Relaxed structures: amorphous SiO2/HfO2 with an oxide layer of 50% P and 50% Sr

Each slab has the added oxide between SiO2 below and HfO2 above. Learned potentials melted, quenched and relaxed it. DFT then relaxed only its middle, for up to 12 steps.

A slab (Hf24O110P4Si24Sr4), relaxed in r2SCAN:
166
Lattice="10.5 0 0 0 10.5 0 0 0 30" pbc="T T F"
O 3.78 10.468 5.273
O 1.109 0.936 5.352
O 6.567 9.819 5.532
O 9.047 0.356 5.563
O 8.426 7.992 5.69
Si 2.573 0.771 6.033
Si 8.095 9.594 6.064
Si 10.237 1.318 6.187
O 10.096 2.97 6.197
O 6.473 6.124 6.189
Si 5.128 10.182 6.197
O 3.135 2.263 6.371
O 8.878 5.301 6.436
Si 7.968 6.648 6.546
O 5.051 3.951 6.717
O 5.435 1.147 6.879
O 4.681 8.892 7.082
Si 4.541 2.48 7.167
Si 9.962 4.317 7.159
Si 5.628 5.337 7.34
O 0.673 5.413 7.439
O 2.347 10.496 7.468
O 10.433 0.871 7.742
O 8.275 9.634 7.677
O 4.578 6.407 7.947
O 2.32 7.533 7.857
O 7.896 7.128 8.115
Si 3.906 7.888 8.096
Si 0.96 6.769 8.333
O 10.276 7.886 8.32
O 6.603 4.826 8.538
Si 1.273 0.52 8.573
O 9.624 3.639 8.606
Si 8.754 8.41 8.629
O 4.354 2.448 8.774
O 1.814 1.88 9.244
O 4.11 8.633 9.534
Si 3.156 2.566 9.825
O 1.042 9.982 9.791
O 1.173 6.243 9.869
O 2.783 4.125 9.968
Si 6.899 5.376 10.006
Si 8.983 3.501 10.133
O 8.501 8.968 10.091
O 7.784 2.449 10.432
O 8.424 5.03 10.395
O 6.683 6.932 10.45
Si 2.369 5.497 10.657
O 3.66 6.461 10.742
O 5.799 4.575 10.891
Si 3.811 8.04 11.008
O 3.632 1.858 11.194
Si 1.217 9.708 11.391
O 9.72 3.02 11.561
O 2.431 8.636 11.609
Si 8.709 9.475 11.599
O 8.277 0.479 11.91
O 10.279 9.14 11.922
Si 6.492 7.411 11.979
O 5.072 8.215 12.043
Si 8.335 2.183 12.108
O 1.632 0.51 12.225
O 2.039 5.23 12.213
Si 6.001 4.487 12.469
O 7.735 8.392 12.468
Si 2.916 1.441 12.615
O 7.016 3.25 12.768
O 6.467 6.054 12.943
O 4.53 4.248 13.149
O 2.288 2.837 13.17
Si 2.868 4.306 13.242
O 3.891 0.846 13.705
O 8.842 1.879 13.845
O 9.966 10.16 14.476
O 2.614 5.07 14.643
Sr 5.904 2.038 14.698
Sr 8.845 8.114 14.884
P 9.074 0.78 14.96
O 7.622 0.155 15.202
Sr 4.747 6.579 15.743
Sr 3.066 10.17 15.697
O 6.037 4.457 15.784
O 2.413 7.703 15.835
O 5.248 8.921 15.78
O 1.536 3.18 15.934
P 2.086 4.508 16.042
O 9.588 1.333 16.295
O 0.993 5.645 16.398
O 7.245 2.445 16.601
O 0.007 7.892 16.653
P 1.341 7.179 16.764
O 4.797 0.977 16.91
P 6.835 3.857 16.939
O 3.275 4.834 16.899
Hf 6.455 9.937 16.857
O 7.838 8.395 17.007
O 8.015 4.76 17.336
O 5.88 3.776 18.235
O 4.612 6.628 18.248
O 1.882 7.194 18.198
Hf 9.494 1.314 18.398
O 0.013 10.006 18.504
O 2.852 9.96 18.464
O 7.884 0.037 18.604
O 0.205 3.069 18.58
Hf 9.166 8.392 18.569
O 5.402 9.656 18.588
Hf 4.09 1.092 18.83
O 3.215 2.894 18.768
O 9.905 6.466 18.83
Hf 4.069 4.787 18.88
Hf 9.196 4.552 19.067
Hf 3.908 8.261 19.11
O 8.233 2.612 19.253
O 2.382 5.024 19.918
O 7.832 8.265 19.961
Hf 1.513 2.987 20.107
Hf 1.303 10.014 20.133
Hf 1.027 6.596 20.16
Hf 6.652 9.745 20.212
O 2.539 1.16 20.349
O 5.54 1.302 20.308
Hf 6.629 3.317 20.252
O 7.789 4.858 20.344
O 2.433 8.192 20.441
O 10.485 1.237 20.469
O 10.437 8.367 20.546
O 5.031 4.532 20.595
O 0.052 4.703 20.64
O 5.122 8.462 20.668
O 1.138 3.025 22.263
O 6.391 3.026 22.269
O 1.141 6.521 22.261
O 6.391 6.527 22.269
O 1.14 10.023 22.263
O 6.394 10.022 22.267
O 3.866 3.028 22.465
O 9.111 3.026 22.456
O 3.864 6.529 22.463
O 9.114 6.529 22.456
O 3.863 10.03 22.465
O 9.115 10.026 22.457
Hf 10.229 1.278 22.745
Hf 10.228 4.777 22.743
Hf 10.23 8.277 22.744
Hf 4.979 1.278 22.756
Hf 4.98 4.78 22.754
Hf 4.978 8.28 22.755
Hf 2.392 3.027 23.849
Hf 2.392 6.525 23.849
Hf 7.645 3.025 23.851
Hf 7.647 6.527 23.85
Hf 2.39 10.026 23.851
Hf 7.648 10.024 23.851
O 1.099 1.277 24.218
O 6.353 1.276 24.226
O 1.099 4.778 24.217
O 6.352 4.78 24.226
O 1.098 8.277 24.218
O 6.352 8.282 24.225
O 3.539 1.278 24.28
O 8.795 1.276 24.272
O 3.54 4.777 24.277
O 8.793 4.777 24.269
O 3.538 8.277 24.278
O 8.795 8.275 24.274

A slab (Hf24O110P4Si24Sr4), relaxed in r2SCAN:
166
Lattice="10.5 0 0 0 10.5 0 0 0 30" pbc="T T F"
O 0.8 4.905 5.429
O 2.121 7.28 5.413
O 3.674 9.359 5.718
O 4.831 1.484 5.822
O 0.813 2.128 5.774
O 10.127 7.461 5.784
O 3.021 3.514 5.889
Si 0.868 6.426 5.996
O 6.137 9.443 6.053
Si 1.425 3.586 6.177
O 0.05 10.174 6.187
Si 4.831 10.38 6.296
Si 3.241 7.932 6.384
Si 4.372 2.923 6.578
O 5.405 4.219 6.562
O 4.287 6.705 6.569
Si 9.913 8.779 6.737
O 6.742 6.724 6.805
Si 0.687 0.964 6.924
Si 6.857 8.357 7.049
O 8.355 8.876 6.967
Si 5.452 5.758 7.176
O 1.055 6.288 7.615
O 2.126 0.716 7.667
O 1.073 3.748 7.752
O 2.691 8.242 7.902
O 4.603 10.493 7.889
O 10.264 1.556 8.148
O 4.023 2.496 8.121
O 0.096 8.623 8.2
Si 3.498 0.993 8.519
Si 1.317 7.613 8.505
O 6.269 8.581 8.535
O 5.309 5.519 8.782
Si 0.381 2.865 8.907
O 9.642 3.788 9.464
O 1.397 7.186 10.041
O 3.365 0.646 10.056
Si 6.334 8.648 10.126
O 1.383 2.614 10.158
Si 5.437 5.583 10.356
O 6.493 6.955 10.664
O 7.563 9.45 10.732
O 4.994 9.176 10.823
Si 9.463 4.434 10.936
O 8.895 5.983 10.929
O 6.063 4.243 10.966
O 4.098 6.014 11.079
Si 3.693 10.08 11.205
O 2.564 9.001 11.446
Si 1.616 7.708 11.553
Si 1.413 3.202 11.721
O 0.372 4.464 11.684
O 8.422 3.543 11.78
Si 7.769 6.627 11.875
O 2.825 3.937 12.068
O 0.222 8.249 12.132
O 7.438 0.989 12.275
Si 6.965 3.93 12.325
Si 7.726 9.804 12.393
O 3.878 0.573 12.477
Si 3.357 5.423 12.456
O 2.18 6.573 12.549
O 7.787 7.982 12.66
O 0.992 2.105 12.772
O 7.125 5.509 12.867
O 9.259 10.001 12.96
O 6.381 2.91 13.399
P 10.398 9.069 13.461
O 6.593 9.874 13.608
Si 6.679 1.157 13.731
O 4.326 5.437 13.699
O 1.019 10.011 13.809
P 3.867 0.342 14.048
Sr 5.554 7.655 14.072
O 3.868 9.372 14.283
O 5.143 1.141 14.481
O 10.047 8.086 14.543
Hf 0.777 1.569 14.735
O 2.829 1.15 14.778
O 9.515 2.689 15.036
O 7.531 1.241 15.185
Sr 4.747 3.553 15.445
O 1.617 3.21 15.585
P 8.299 2.455 15.933
O 7.282 3.566 16.083
Sr 1.409 8.049 16.07
O 3.859 7.703 16.242
O 0.316 0.358 16.256
O 6.297 8.454 16.277
Si 1.605 4.463 16.549
O 0.389 5.529 16.513
O 3.114 5.094 16.564
P 5.052 8.088 17.033
O 8.719 1.849 17.302
Sr 6.917 0.212 17.627
O 5.375 6.885 18.008
O 4.837 1.575 18.053
O 4.778 9.235 18.083
Hf 0.058 0.284 18.212
O 1.544 4.135 18.213
O 1.739 9.461 18.24
O 8.948 9.567 18.239
O 1.815 1.525 18.297
O 5.258 4.392 18.336
O 8.645 6.813 18.258
O 8.691 4.33 18.44
O 1.72 6.735 18.378
Hf 3.442 5.548 18.596
Hf 10.347 5.641 18.586
Hf 3.371 0.406 18.735
Hf 7.05 5.52 18.695
O 6.973 1.826 19.65
O 10.277 1.764 19.696
Hf 5.218 2.83 19.71
Hf 1.622 2.867 19.833
Hf 8.625 2.888 19.827
Hf 1.687 8.169 19.848
Hf 8.729 8.301 19.765
O 3.605 7.037 19.971
O 10.414 7.069 20.047
Hf 5.302 8.197 19.96
O 6.904 6.945 20.088
O 3.455 1.767 20.213
O 3.324 4.29 20.171
O 6.9 9.483 20.212
O 0.023 4.305 20.271
O 6.932 4.29 20.308
O 0.039 9.561 20.268
O 3.487 9.563 20.308
O 1.7 3.142 21.929
O 5.197 3.144 21.931
O 8.699 3.139 21.933
O 1.7 8.391 21.945
O 5.198 8.392 21.945
O 8.699 8.388 21.944
O 1.7 0.417 22.133
O 5.202 0.417 22.135
O 8.7 0.411 22.137
O 1.699 5.669 22.13
O 5.205 5.669 22.135
O 8.702 5.667 22.131
Hf 3.451 4.557 22.415
Hf 6.952 4.554 22.418
Hf 10.45 4.554 22.415
Hf 3.45 9.804 22.428
Hf 6.949 9.802 22.43
Hf 10.451 9.802 22.428
Hf 1.701 1.893 23.514
Hf 5.201 1.892 23.516
Hf 8.701 1.888 23.517
Hf 1.701 7.136 23.524
Hf 5.202 7.138 23.526
Hf 8.702 7.135 23.524
O 3.451 0.746 23.945
O 10.451 0.744 23.947
O 3.447 3.185 23.886
O 6.946 3.181 23.888
O 10.453 3.183 23.886
O 3.45 5.99 23.944
O 6.956 5.988 23.949
O 10.45 5.989 23.946
O 3.449 8.43 23.9
O 6.946 8.429 23.902
O 10.451 8.43 23.9
O 6.951 0.743 23.95

A slab (Hf24O110P4Si24Sr4), relaxed in r2SCAN:
166
Lattice="10.5 0 0 0 10.5 0 0 0 29" pbc="T T F"
O 8.537 1.519 5.015
O 7.318 6.586 5.117
O 7.627 9.33 5.052
O 9.685 7.836 5.247
O 8.149 4.062 5.29
O 0.241 3.421 5.358
O 1.026 5.926 5.522
Si 7.677 0.293 5.746
Si 9.214 2.897 5.675
O 5.529 4.662 5.662
Si 8.112 7.9 5.682
O 2.837 4.144 5.91
Si 7.079 5.138 5.852
Si 0.442 7.311 6.1
O 6.146 0.677 6.18
Si 1.261 4.443 6.159
O 1.574 8.473 6.366
Si 4.309 4.074 6.588
O 4.557 2.524 6.9
O 8.451 0.153 7.164
O 9.367 2.627 7.272
O 7.882 7.853 7.303
O 7.405 5.312 7.444
Si 5.653 1.527 7.499
O 10.353 6.924 7.551
O 3.285 7.091 7.664
Si 2.449 8.462 7.75
O 0.984 4.418 7.779
Si 8.473 1.536 8.032
O 4.376 4.827 8.022
O 7.002 2.208 8.102
O 3.362 9.729 8.098
Si 7.291 6.694 8.292
O 5.745 7.101 8.44
Si 4.351 6.326 8.598
O 5.161 0.699 8.837
O 1.481 8.386 9.033
Si 0.086 7.581 9.059
O 9.228 1.001 9.337
Si 0.461 4.659 9.281
Si 3.922 10.367 9.473
O 9.52 3.962 9.621
O 8.068 6.654 9.695
O 9.633 8.771 9.678
O 0.297 6.19 9.86
O 2.818 0.885 10.089
O 1.569 3.973 10.246
O 3.996 6.295 10.167
Si 9.554 10.266 10.323
O 4.167 9.28 10.695
O 0.405 0.276 11.049
O 5.51 4.23 10.98
Si 8.969 3.707 11.126
O 7.96 2.471 11.219
Si 5.001 5.665 11.305
Si 7.782 6.45 11.279
Si 1.888 0.755 11.411
O 8.339 10.297 11.416
O 6.229 6.774 11.535
O 8.227 4.995 11.723
Si 1.322 3.652 11.81
O 2.046 2.224 12.115
O 10.249 3.458 12.083
O 2.472 7.505 12.129
Si 7.825 1.177 12.169
Si 3.417 8.873 12.174
O 8.591 7.486 12.256
O 2.466 10.184 12.46
O 6.353 0.909 12.65
Sr 4.794 2.824 12.725
O 4.251 5.668 12.745
O 1.881 4.808 12.76
Si 2.747 6.191 13.099
Sr 6.636 9.021 13.29
O 8.948 1.353 13.361
O 4.371 8.719 13.431
O 10.356 6.402 13.773
P 9.114 7.199 13.773
O 9.271 8.659 14.259
O 7.903 6.498 14.44
P 9.416 2.026 14.7
O 0.471 2.1 14.66
O 2.549 6.408 14.655
O 8.853 3.428 14.838
O 5.967 3.807 14.776
O 3.374 2.534 14.906
Sr 0.706 4.868 15.435
O 5.938 0.792 15.462
O 9.011 1.061 15.8
Hf 7.414 4.903 15.805
O 7.322 9.276 15.9
Hf 2.023 1.603 16.019
Sr 2.84 8.197 16.014
Hf 5.085 2.617 16.079
Hf 9.463 9.511 16.223
P 6.119 10.081 16.373
O 4.884 9.232 16.601
O 1.028 10.259 16.633
O 9.161 5.099 16.842
O 9.744 7.735 16.826
O 3.801 1.118 16.979
O 6.538 6.197 17.031
O 1.335 3.025 17.144
O 6.699 3.296 17.231
O 4.077 4.093 17.267
O 1.177 6.404 17.737
O 6.401 0.122 17.809
O 9.34 10.097 18.201
Hf 9.509 6.353 18.305
O 3.985 6.483 18.276
P 4.003 4.947 18.488
O 2.646 8.951 18.648
Hf 4.154 0.039 18.662
Hf 6.38 6.823 18.894
Hf 0.863 10.211 18.869
O 2.408 1.071 19.03
O 8.013 7.919 18.976
Hf 1.192 3.119 19.124
Hf 7.111 3.286 19.168
O 7.842 5.196 19.219
O 2.757 4.669 19.342
Hf 2.054 7.081 19.252
Hf 7.65 10.129 19.309
O 5.272 4.76 19.415
O 7.959 1.562 19.487
O 0.049 4.781 19.527
O 5.401 8.621 19.521
O 0.065 1.522 19.588
O 5.164 1.459 19.607
O 0.319 8.267 19.583
O 1.294 3.167 21.203
O 6.541 3.172 21.183
O 1.292 6.672 21.206
O 6.54 6.676 21.185
O 1.294 10.174 21.205
O 6.539 10.183 21.181
O 4.012 3.175 21.387
O 9.266 3.169 21.391
O 4.01 6.676 21.383
O 9.267 6.673 21.393
O 4.01 10.175 21.385
O 9.266 10.172 21.389
Hf 5.129 1.425 21.666
Hf 10.384 1.421 21.686
Hf 5.128 4.926 21.666
Hf 10.381 4.921 21.688
Hf 5.127 8.427 21.664
Hf 10.383 8.424 21.688
Hf 2.549 3.172 22.785
Hf 7.789 3.17 22.772
Hf 2.549 6.673 22.786
Hf 7.79 6.674 22.773
Hf 2.549 10.173 22.786
Hf 7.79 10.174 22.77
O 6.497 1.43 23.142
O 6.496 4.927 23.14
O 6.497 8.432 23.135
O 1.253 1.425 23.163
O 3.698 1.422 23.203
O 8.939 1.42 23.204
O 1.252 4.923 23.162
O 3.696 4.925 23.201
O 8.936 4.92 23.203
O 1.253 8.425 23.163
O 3.697 8.423 23.202
O 8.937 8.424 23.206

A slab (Hf24O110P4Si24Sr4), relaxed in r2SCAN:
166
Lattice="10.5 0 0 0 10.5 0 0 0 30" pbc="T T F"
O 0.289 7.352 5.42
O 8.168 8.371 5.419
O 5.524 9.154 5.55
O 7.539 0.433 5.578
O 8.546 5.795 5.628
O 2.95 8.216 5.625
O 7.878 3.098 5.954
Si 9.219 7.242 5.953
Si 7.068 9.426 6.02
O 3.415 0.221 6.28
O 9.895 1.526 6.347
O 10.325 4.081 6.325
Si 1.636 7.568 6.346
Si 4.06 9.236 6.279
Si 8.732 4.411 6.447
Si 8.265 1.59 6.455
O 1.94 2.366 6.473
Si 0.412 2.685 6.89
O 2.099 6.208 7.119
Si 2.875 1.327 7.324
O 1.203 8.597 7.536
O 9.375 7.399 7.57
O 7.112 9.356 7.652
O 4.313 8.902 7.831
O 7.849 1.303 8.034
O 4.19 2.051 7.97
O 8.316 4.594 7.99
Si 10.303 8.498 8.334
O 9.588 9.929 8.284
O 1.874 0.763 8.514
O 0.317 2.795 8.519
O 5.764 4.244 8.519
O 3.12 4.274 8.544
Si 2.657 5.803 8.594
Si 8.041 10.284 8.62
Si 4.426 3.384 8.873
O 3.954 6.67 9.05
Si 7.25 4.427 9.183
Si 4.161 8.253 9.273
Si 0.92 1.651 9.528
O 1.521 5.994 9.721
O 10.412 8.062 9.876
O 2.853 8.874 10.008
O 7.518 3.159 10.181
O 7.518 5.695 10.188
O 5.438 8.578 10.219
O 7.814 10.367 10.205
O 10.24 0.843 10.322
O 4.507 2.968 10.42
Si 0.643 6.888 10.73
O 1.805 2.206 10.757
Si 8.979 0.43 11.221
O 5.083 0.499 11.185
O 10.013 5.899 11.333
Si 8.411 5.817 11.548
Si 2.51 8.945 11.602
Si 5.275 9.441 11.596
Si 4.79 2.013 11.68
Si 7.548 3.007 11.795
O 1.522 7.667 11.87
O 1.882 10.366 11.978
O 8.505 1.722 12.111
Si 1.967 1.495 12.241
O 8.007 7.18 12.29
O 9.154 9.695 12.267
O 6.096 2.651 12.416
O 8.106 4.43 12.432
O 3.953 8.86 12.359
O 6.546 9.325 12.555
O 3.522 1.928 12.694
Si 7.984 8.686 12.847
O 0.951 1.884 13.349
O 3.985 4.801 14.405
O 8.179 8.725 14.435
Sr 9.917 1.13 14.904
O 6.283 5.666 14.901
O 9.168 6.519 15.103
Hf 8.021 4.778 15.413
P 4.783 5.657 15.373
O 10.475 8.694 15.405
Sr 3.565 2.781 15.499
P 9.124 8.005 15.496
O 7.325 2.78 15.604
O 9.87 3.734 15.617
O 4.215 7.036 15.618
O 5.463 1.206 16.138
O 1.248 2.306 16.222
O 7.967 0.55 16.482
Sr 1.966 7.409 16.483
P 6.865 1.645 16.56
P 0.49 3.549 16.665
O 1.403 4.8 16.798
O 4.79 4.857 16.752
O 8.398 8.232 16.805
O 7.883 4.981 17.212
O 6.782 2.007 18.07
O 10.462 3.408 18.119
Hf 8.6 9.759 18.21
Sr 4.636 10.376 18.172
O 2.693 8.968 18.303
O 10.43 8.717 18.379
O 9.988 0.771 18.607
O 2.635 1.181 18.559
O 2.877 6.402 18.558
O 6.706 9.533 18.675
Hf 4.728 5.393 18.781
O 6.412 6.679 18.751
O 9.997 5.988 18.884
Hf 1.258 10.19 19.026
O 3.295 3.936 19.084
Hf 1.341 5.001 19.058
Hf 7.988 5.275 19.141
O 6.13 4.197 19.573
Hf 9.986 2.248 20.073
Hf 2.885 2.319 20.148
Hf 6.676 2.356 20.143
O 8.488 3.587 20.078
Hf 3.047 7.799 20.145
O 8.535 8.904 20.101
Hf 10.113 7.624 20.159
Hf 6.543 8.114 20.152
O 4.691 8.925 20.246
O 1.123 3.532 20.378
O 4.809 1.528 20.453
O 8.244 1.154 20.633
O 1.342 6.329 20.632
O 4.565 6.337 20.615
O 1.299 8.885 20.552
O 1.206 1.043 20.656
O 8.222 6.524 20.696
O 3.007 2.33 22.291
O 6.503 2.326 22.29
O 10.006 2.324 22.289
O 2.999 7.578 22.285
O 6.506 7.575 22.287
O 10.008 7.575 22.287
O 6.506 5.05 22.481
O 10.006 5.047 22.477
O 3.005 5.051 22.48
O 3.006 10.303 22.482
O 6.505 10.3 22.479
O 10.006 10.299 22.478
Hf 1.257 0.919 22.772
Hf 4.756 0.92 22.773
Hf 8.256 0.917 22.772
Hf 1.255 6.169 22.769
Hf 4.755 6.167 22.769
Hf 8.257 6.166 22.77
Hf 3.005 3.584 23.874
Hf 6.505 3.582 23.872
Hf 10.006 3.583 23.872
Hf 3.004 8.832 23.87
Hf 6.505 8.832 23.869
Hf 10.006 8.831 23.87
O 1.256 2.292 24.245
O 4.756 2.292 24.246
O 8.255 2.291 24.241
O 1.255 7.541 24.243
O 4.752 7.542 24.236
O 8.257 7.541 24.239
O 1.253 4.734 24.299
O 4.755 4.734 24.299
O 8.257 4.733 24.299
O 1.254 9.983 24.299
O 4.756 9.982 24.299
O 8.255 9.982 24.298

A slab (Hf24O110P4Si24Sr4), relaxed in r2SCAN:
166
Lattice="10.5 0 0 0 10.5 0 0 0 30" pbc="T T F"
O 8.62 4.161 5.343
O 5.714 4.137 5.536
O 0.747 5.16 5.501
O 2.702 7.331 5.629
O 5.277 7.773 5.815
O 3.892 2.138 5.963
Si 7.195 4.681 6.013
O 7.341 6.293 5.952
O 3.81 9.864 6.14
Si 10.064 4.243 6.163
Si 2.022 5.938 6.218
O 3.202 4.806 6.252
Si 4.367 3.67 6.386
Si 3.845 8.242 6.383
O 0.061 2.708 6.512
O 7.486 8.92 6.601
Si 6.628 7.547 6.669
O 9.301 0.423 6.781
Si 3.911 0.792 6.921
Si 8.727 9.537 7.432
O 9.757 8.275 7.515
Si 9.943 1.676 7.636
O 7.202 4.192 7.551
O 9.688 4.899 7.614
O 1.394 6.51 7.601
O 2.667 0.768 7.932
O 5.21 1.019 7.917
O 4.679 3.568 7.975
O 3.847 7.892 7.987
O 6.277 7.185 8.236
Si 0.535 7.675 8.321
Si 8.517 4.153 8.471
O 8.979 2.593 8.588
O 1.433 8.998 8.565
O 0.371 0.977 8.768
Si 5.148 2.332 8.904
O 8.257 10.079 8.883
Si 1.675 0.043 8.969
Si 4.896 7.31 9.094
O 6.55 2.603 9.678
O 4.405 5.851 9.677
O 0.083 6.969 9.716
O 8.248 5.045 9.766
O 4.05 2.066 10.058
O 4.999 8.239 10.43
O 2.019 0.179 10.536
Si 8.429 9.956 10.465
O 2.104 5.663 10.905
O 7.701 8.557 10.863
O 9.947 9.709 10.975
Si 3.684 5.489 11.096
Si 0.665 6.333 11.091
O 7.829 0.797 11.154
Si 7.071 2.212 11.173
Si 8.578 4.932 11.319
Si 4.153 2.376 11.64
O 10.156 5.132 11.596
O 4.019 4.024 11.733
O 7.98 3.474 11.751
Si 1.606 0.852 11.986
O 5.721 2.151 12.08
O 7.846 6.141 12.149
O 0.726 7.566 12.123
Si 4.817 8.082 12.083
O 0.547 1.994 12.164
O 4.332 6.48 12.211
Si 7.755 7.805 12.287
Si 10.469 8.979 12.345
O 3.098 1.495 12.475
O 3.9 9.108 12.789
O 6.283 7.97 12.909
O 1.072 10.025 12.931
O 9.03 8.483 13.088
Sr 5.837 4.844 13.666
Sr 10.381 3.205 14.089
O 7.198 0.725 14.178
O 1.315 5.214 14.274
O 7.755 3.209 14.485
O 5.372 2.568 14.749
P 6.81 2.066 14.842
O 3.772 4.944 14.82
Sr 3.235 9.69 14.951
P 2.443 5.608 15.186
O 2.663 7.156 15.412
O 1.41 1.02 15.599
O 9.718 10.252 15.722
O 5.743 9.254 15.869
Hf 7.624 10.036 15.94
O 6.396 5.872 15.966
O 6.953 1.584 16.348
P 0.136 0.808 16.38
O 9.785 2.112 16.451
O 8.906 5.592 16.573
O 2.139 5.185 16.679
O 7.892 8.156 16.671
Sr 4.354 3.608 16.828
P 7.458 5.35 16.944
Hf 5.683 7.755 17.164
O 0.643 8.217 17.177
O 7.151 3.917 17.359
O 3.699 8.731 17.435
Hf 2.257 7.147 17.558
Hf 9.508 7.368 17.717
O 8.056 0.069 17.869
O 0.446 0.453 17.886
O 4.343 6.178 17.852
Hf 8.17 2.216 17.978
O 7.197 6.213 18.235
O 0.359 5.965 18.545
O 3.826 0.894 18.574
O 5.934 8.588 19
O 9.778 2.756 19.178
O 4.12 3.731 19.234
O 7.026 1.724 19.43
O 8.661 8.139 19.415
Hf 3.881 9.478 19.404
O 2.93 7.586 19.529
Hf 7.309 10.271 19.718
Hf 0.413 1.015 19.788
Hf 3.897 5.706 19.765
Hf 0.304 4.45 19.858
O 1.674 2.625 19.952
Hf 3.596 2.053 20.11
Hf 7.518 6.73 20.193
O 2.2 0.084 20.403
O 8.985 5.403 20.439
O 5.36 0.025 20.505
O 9.171 0.203 20.46
O 2.069 5.182 20.489
O 5.704 5.842 20.514
O 0.327 3.846 22.095
O 7.334 3.846 22.095
O 3.826 3.851 22.093
O 0.331 9.095 22.103
O 3.83 9.099 22.101
O 7.339 9.094 22.104
O 0.326 1.123 22.298
O 3.828 1.125 22.293
O 7.331 1.121 22.297
O 0.329 6.373 22.296
O 3.83 6.377 22.288
O 7.331 6.374 22.293
Hf 2.077 0.011 22.585
Hf 5.578 0.012 22.585
Hf 9.08 0.009 22.589
Hf 2.08 5.263 22.577
Hf 5.579 5.264 22.576
Hf 9.08 5.261 22.581
Hf 0.327 2.6 23.683
Hf 3.827 2.601 23.677
Hf 7.329 2.598 23.681
Hf 0.33 7.846 23.687
Hf 3.832 7.847 23.683
Hf 7.333 7.845 23.686
O 5.576 3.894 24.047
O 2.078 1.455 24.108
O 5.576 1.454 24.105
O 9.077 1.452 24.111
O 2.077 3.896 24.051
O 9.078 3.894 24.057
O 2.084 6.7 24.105
O 5.58 6.701 24.104
O 9.079 6.699 24.109
O 2.079 9.143 24.059
O 5.581 9.143 24.057
O 9.083 9.141 24.066
